Relaxed structures: P42/mnm SnO2(100) on P-3m1 MgCl2(0001)

4 cells of SnO2(100) on 5 of MgCl2(0001), with [001] along [1-100]; the film is strained by −2.3% and −4.9% in the plane and +4.7% along its normal. The learned potential PET-MAD placed the film on the substrate, for up to three pairs of terminations. DFT then relaxed up to 6 Å on each side of the interface, with the rest of the substrate held and the rest of the film rigid, and the same atoms of each slab alone.

The interface (40 Cl, 20 Mg, 64 O and 32 Sn atoms), relaxed in r2SCAN+rVV10:
156
Lattice="0 6.261 0 -9.0369 -3.1305 0 0 0 56" pbc="T T F"
Cl -7.233 -2.091 6.817
Cl -5.426 1.04 6.817
Cl -1.811 1.04 6.817
Cl -3.618 4.17 6.817
Cl -0.004 4.17 6.817
Mg -7.236 -0.005 8.195
Mg -3.621 -0.005 8.195
Mg -5.429 3.126 8.195
Mg -1.814 3.126 8.195
Mg -0.006 6.256 8.195
Cl -5.427 -1.048 9.56
Cl -7.234 2.082 9.56
Cl -3.62 2.082 9.56
Cl -0.005 2.082 9.56
Cl -1.812 5.213 9.56
Cl -7.229 -2.087 12.653
Cl -5.422 1.044 12.653
Cl -1.807 1.043 12.653
Cl -3.615 4.174 12.653
Cl 0 4.174 12.653
Mg -7.229 0 14.019
Mg -3.615 0 14.019
Mg 0 0 14.019
Mg -5.422 3.13 14.019
Mg -1.807 3.131 14.019
Cl -5.422 -1.044 15.385
Cl -7.229 2.087 15.385
Cl -3.615 2.087 15.385
Cl 0 2.087 15.385
Cl -1.807 5.218 15.385
Cl -7.229 -2.087 18.498
Cl -5.422 1.044 18.498
Cl -1.807 1.043 18.498
Cl -3.615 4.174 18.498
Cl 0 4.174 18.498
Mg -7.229 0 19.864
Mg -3.615 0 19.864
Mg 0 0 19.864
Mg -5.422 3.13 19.864
Mg -1.807 3.131 19.864
Cl -5.422 -1.044 21.23
Cl -7.229 2.087 21.23
Cl -3.615 2.087 21.23
Cl 0 2.087 21.23
Cl -1.807 5.218 21.23
Cl -7.238 -2.063 24.312
Cl -5.432 1.033 24.309
Cl -1.82 1.057 24.31
Cl -3.625 4.182 24.315
Cl -0.011 4.16 24.307
Mg -7.243 0.005 25.702
Mg -3.625 0.009 25.685
Mg -0.008 0.005 25.651
Mg -5.432 3.131 25.662
Mg -1.82 3.131 25.691
Cl -7.246 2.096 27.01
Cl -1.795 5.223 27.025
Cl -5.418 -1.046 27.077
Cl -3.648 2.089 27.052
Cl -0.022 2.082 27.087
O -7.039 0.504 29.716
O -2.523 0.508 29.718
O -7.039 3.638 29.717
O -2.515 3.634 29.713
Sn -6.363 -1.06 30.732
Sn -6.368 2.071 30.733
Sn -1.845 2.071 30.733
Sn -1.848 5.201 30.73
O -5.231 0.506 31.558
O -0.712 0.505 31.557
O -5.23 3.635 31.557
O -0.713 3.637 31.559
O -7.548 -1.06 32.378
O -7.548 2.07 32.379
O -3.027 2.071 32.38
O -3.03 5.201 32.377
Sn -8.565 -2.625 33.223
Sn -8.565 0.505 33.224
Sn -4.046 0.506 33.223
Sn -4.046 3.636 33.223
O -5.01 -1.06 34.117
O -5.011 2.071 34.118
O -0.493 2.071 34.117
O -0.492 5.202 34.118
O -7.273 0.505 34.813
O -2.754 0.505 34.812
O -7.273 3.636 34.812
O -2.755 3.636 34.812
Sn -6.314 -1.061 35.704
Sn -6.314 2.07 35.704
Sn -1.796 2.07 35.704
Sn -1.796 5.2 35.704
O -5.403 0.509 36.645
O -0.884 0.509 36.645
O -5.403 3.64 36.645
O -0.884 3.64 36.645
O -7.664 -1.056 37.249
O -3.145 -1.056 37.249
O -7.664 2.074 37.249
O -3.145 2.074 37.249
Sn -8.574 -2.626 38.19
Sn -8.574 0.505 38.19
Sn -4.055 0.505 38.19
Sn -4.055 3.635 38.19
O -4.97 -1.065 39.129
O -4.97 2.066 39.129
O -0.451 2.066 39.129
O -0.451 5.197 39.129
O -7.227 0.5 39.737
O -2.708 0.5 39.737
O -7.227 3.631 39.737
O -2.708 3.631 39.737
Sn -6.314 -1.061 40.677
Sn -6.314 2.07 40.677
Sn -1.796 2.07 40.677
Sn -1.796 5.2 40.677
O -5.403 0.509 41.618
O -0.884 0.509 41.618
O -5.403 3.64 41.618
O -0.884 3.64 41.618
O -7.664 -1.056 42.221
O -3.145 -1.056 42.221
O -7.664 2.074 42.221
O -3.145 2.074 42.221
Sn -8.574 -2.626 43.163
Sn -8.574 0.505 43.163
Sn -4.055 0.505 43.163
Sn -4.055 3.635 43.163
O -5.009 -1.061 44.058
O -5.009 2.07 44.058
O -0.491 2.07 44.058
O -0.491 5.2 44.058
O -7.268 0.504 44.752
O -2.75 0.504 44.752
O -7.268 3.635 44.752
O -2.75 3.635 44.752
Sn -6.304 -1.061 45.644
Sn -6.304 2.069 45.644
Sn -1.786 2.069 45.644
Sn -1.786 5.2 45.644
O -5.291 0.505 46.492
O -0.773 0.505 46.492
O -5.291 3.635 46.492
O -0.773 3.635 46.492
O -7.493 -1.061 47.308
O -7.493 2.07 47.308
O -2.974 2.07 47.308
O -2.974 5.2 47.308
Sn -8.62 -2.626 48.139
Sn -8.62 0.504 48.139
Sn -4.101 0.504 48.139
Sn -4.101 3.635 48.139
O -4.753 -1.061 49.17
O -4.753 2.07 49.17
O -0.234 2.07 49.17
O -0.234 5.2 49.17

The strained slab of P42/mnm SnO2(100) alone (64 O and 32 Sn atoms), relaxed in r2SCAN+rVV10:
96
Lattice="0 6.261 0 -9.0369 -3.1305 0 0 0 33.6" pbc="T T F"
O -7.028 0.507 7.067
O -2.509 0.507 7.068
O -7.028 3.637 7.067
O -2.51 3.637 7.067
Sn -6.372 -1.058 8.096
Sn -6.372 2.072 8.096
Sn -1.854 2.072 8.097
Sn -1.854 5.202 8.097
O -5.24 0.507 8.927
O -0.722 0.507 8.927
O -5.24 3.638 8.927
O -0.722 3.637 8.927
O -7.557 -1.059 9.739
O -7.557 2.072 9.739
O -3.039 2.072 9.739
O -3.039 5.202 9.739
Sn -8.572 -2.624 10.59
Sn -8.572 0.507 10.59
Sn -4.054 0.507 10.59
Sn -4.054 3.637 10.59
O -5.016 -1.058 11.485
O -5.016 2.072 11.485
O -0.497 2.072 11.485
O -0.497 5.203 11.485
O -7.277 0.507 12.175
O -2.759 0.507 12.175
O -7.277 3.637 12.175
O -2.759 3.637 12.175
Sn -6.321 -1.059 13.071
Sn -6.322 2.072 13.071
Sn -1.803 2.072 13.071
Sn -1.803 5.202 13.071
O -5.41 0.511 14.012
O -0.891 0.511 14.012
O -5.41 3.641 14.012
O -0.891 3.641 14.012
O -7.671 -1.055 14.615
O -3.153 -1.055 14.615
O -7.671 2.076 14.615
O -3.153 2.076 14.615
Sn -8.581 -2.624 15.557
Sn -8.581 0.506 15.557
Sn -4.062 0.506 15.557
Sn -4.062 3.637 15.557
O -4.977 -1.063 16.496
O -4.977 2.068 16.496
O -0.459 2.068 16.496
O -0.459 5.198 16.496
O -7.234 0.502 17.103
O -2.716 0.502 17.103
O -7.234 3.633 17.103
O -2.716 3.633 17.103
Sn -6.321 -1.059 18.044
Sn -6.322 2.072 18.044
Sn -1.803 2.072 18.044
Sn -1.803 5.202 18.044
O -5.41 0.511 18.985
O -0.891 0.511 18.985
O -5.41 3.641 18.985
O -0.891 3.641 18.985
O -7.671 -1.055 19.588
O -3.153 -1.055 19.588
O -7.671 2.076 19.588
O -3.153 2.076 19.588
Sn -8.581 -2.624 20.53
Sn -8.581 0.506 20.53
Sn -4.062 0.506 20.53
Sn -4.062 3.637 20.53
O -5.017 -1.059 21.424
O -5.017 2.072 21.424
O -0.498 2.072 21.424
O -0.498 5.202 21.424
O -7.276 0.506 22.119
O -2.757 0.506 22.119
O -7.276 3.636 22.119
O -2.757 3.636 22.119
Sn -6.311 -1.06 23.01
Sn -6.311 2.071 23.01
Sn -1.793 2.071 23.01
Sn -1.793 5.201 23.01
O -5.298 0.507 23.859
O -0.78 0.506 23.859
O -5.298 3.637 23.859
O -0.78 3.637 23.859
O -7.5 -1.059 24.675
O -7.5 2.071 24.675
O -2.982 2.071 24.675
O -2.982 5.202 24.675
Sn -8.627 -2.624 25.505
Sn -8.627 0.506 25.505
Sn -4.109 0.506 25.505
Sn -4.109 3.636 25.505
O -4.76 -1.059 26.537
O -4.76 2.071 26.537
O -0.242 2.071 26.537
O -0.242 5.202 26.537
